Relaxed surfaces of La3GaO6 (Cmc21)

Miller indices refer to the conventional cell with roughly a = 9.4 Å, b = 11.8 Å, c = 5.7 Å. A slab's termination, or an adsorbate's site, needn't be the most stable one. Unless it was free, the lattice is the bulk crystal's, which may come from another functional.

A (110) slab (2 Ga, 6 La and 12 O atoms), relaxed in RPBE with the first 10 atoms held:
20
Lattice="5.7492 0 0 0 7.681 0 0 0 22.4053" pbc="T T F"
La 5.536 2.825 9.725
O 4.191 0.829 9.921
O 1.316 1.06 10.104
La 0.013 6.703 10.426
O 1.505 4.537 10.558
O 4.379 3.144 11.847
La 2.888 0.978 11.979
O 4.191 6.621 12.301
O 1.316 6.852 12.484
La 2.662 4.856 12.68
O 1.915 3.043 8.097
La 2.571 0.797 8.245
O 1.718 6.406 8.356
Ga 2.474 4.715 8.896
O 4.32 4.87 9.203
O 1.446 2.811 13.203
Ga 5.349 2.966 13.509
O 4.592 1.275 14.049
La 5.445 6.884 14.16
O 4.79 4.638 14.308

A (110) slab (2 Ga, 6 La and 12 O atoms), relaxed in RPBE with the first 10 atoms held:
20
Lattice="5.7492 0 0 0 7.681 0 0 0 22.4053" pbc="T T F"
O 1.915 3.043 6.847
La 2.571 0.797 6.995
O 1.718 6.406 7.106
Ga 2.474 4.715 7.646
O 4.32 4.87 7.953
La 5.536 2.825 8.475
O 4.191 0.829 8.671
O 1.316 1.06 8.854
La 0.013 6.703 9.176
O 1.505 4.537 9.308
O 4.369 3.015 10.604
La 2.897 1.024 10.875
O 4.219 6.66 11.013
La 2.755 4.695 11.296
O 1.365 6.792 11.45
O 1.45 2.765 11.95
Ga 5.362 2.893 12.305
O 4.586 1.248 12.853
La 5.433 6.794 12.933
O 4.759 4.549 13.019

A (110) slab with H added as an adsorbate (2 Ga, 1 H, 6 La and 12 O atoms, net moment 0.8 μB), relaxed in RPBE with the first 10 atoms held:
21
Lattice="5.7492 0 0 0 7.681 0 0 0 22.4053" pbc="T T F"
O 1.915 3.043 6.847
La 2.571 0.797 6.995
O 1.718 6.406 7.106
Ga 2.474 4.715 7.646
O 4.32 4.87 7.953
La 5.536 2.825 8.475
O 4.191 0.829 8.671
O 1.316 1.06 8.854
La 0.013 6.703 9.176
O 1.505 4.537 9.308
O 4.426 3.053 10.664
La 2.909 0.969 10.858
O 4.237 6.579 11.089
La 2.719 4.732 11.263
O 1.309 6.83 11.312
O 1.539 2.718 11.916
Ga 5.475 2.743 12.23
O 4.655 1.211 12.875
La 5.529 6.851 12.991
O 4.866 4.328 13.241
H 4.453 4.035 14.073

A (110) slab with H added as an adsorbate (2 Ga, 1 H, 6 La and 12 O atoms, net moment 0.8 μB), relaxed in RPBE with the first 10 atoms held:
21
Lattice="5.7492 0 0 0 7.681 0 0 0 22.4053" pbc="T T F"
O 1.915 3.043 6.847
La 2.571 0.797 6.995
O 1.718 6.406 7.106
Ga 2.474 4.715 7.646
O 4.32 4.87 7.953
La 5.536 2.825 8.475
O 4.191 0.829 8.671
O 1.316 1.06 8.854
La 0.013 6.703 9.176
O 1.505 4.537 9.308
O 4.431 2.952 10.679
La 2.842 1.013 10.782
O 4.223 6.749 11.095
La 2.796 4.777 11.296
O 1.304 6.81 11.3
O 1.557 2.755 11.948
Ga 5.51 3.01 12.264
O 4.858 4.58 13.012
La 5.546 6.712 13.003
O 4.735 1.453 13.197
H 4.135 1.78 13.89

A (110) slab (6 Ga, 18 La and 36 O atoms), relaxed in r2SCAN with the first 26 atoms held:
60
Lattice="5.6698 0 0 0 7.5469 0 0 0 37.0198" pbc="T T F"
O 4.322 1.33 14.031
La 5.455 6.749 14.195
O 4.524 4.198 14.495
O 1.689 5.051 15.173
La 2.62 2.5 15.472
O 1.487 0.372 15.636
Ga 2.402 6.4 16.245
O 4.233 6.596 16.401
La 5.455 4.481 17.047
O 4.128 2.526 17.256
O 1.294 2.738 17.425
La 0.003 0.733 17.74
O 1.487 6.149 17.862
O 4.322 4.802 19.157
La 2.838 2.671 19.28
O 4.128 0.666 19.595
O 1.294 0.878 19.764
La 2.62 6.469 19.973
O 1.398 4.355 20.619
Ga 5.237 4.551 20.775
O 4.322 3.032 21.384
La 5.455 0.904 21.548
O 4.524 5.9 21.847
O 1.689 6.753 22.525
La 2.62 4.202 22.825
O 1.487 2.074 22.988
O 1.791 3.074 8.121
La 2.458 0.83 8.198
O 1.601 6.276 8.329
Ga 2.369 4.678 8.874
O 4.161 4.837 9.225
O 4.117 0.875 9.677
La 5.47 2.918 9.748
O 1.265 1.016 10.099
La 5.638 6.538 10.308
O 1.41 4.503 10.544
O 4.316 3.067 11.828
La 2.825 0.972 11.921
O 4.12 6.543 12.208
O 1.29 6.742 12.414
La 2.618 4.788 12.596
O 1.4 2.64 13.248
Ga 5.245 2.844 13.438
Ga 2.41 0.56 23.582
O 4.235 0.764 23.772
La 5.453 6.163 24.424
O 4.125 4.209 24.606
O 1.286 4.408 24.812
La 5.66 2.432 25.098
O 1.482 0.337 25.192
O 4.245 6.448 26.476
La 2.803 4.412 26.712
O 4.1 2.388 26.92
La 2.635 0.485 27.272
O 1.282 2.528 27.342
O 1.326 6.114 27.794
Ga 5.204 6.272 28.145
O 4.436 4.675 28.691
La 5.293 2.574 28.821
O 4.626 0.33 28.899
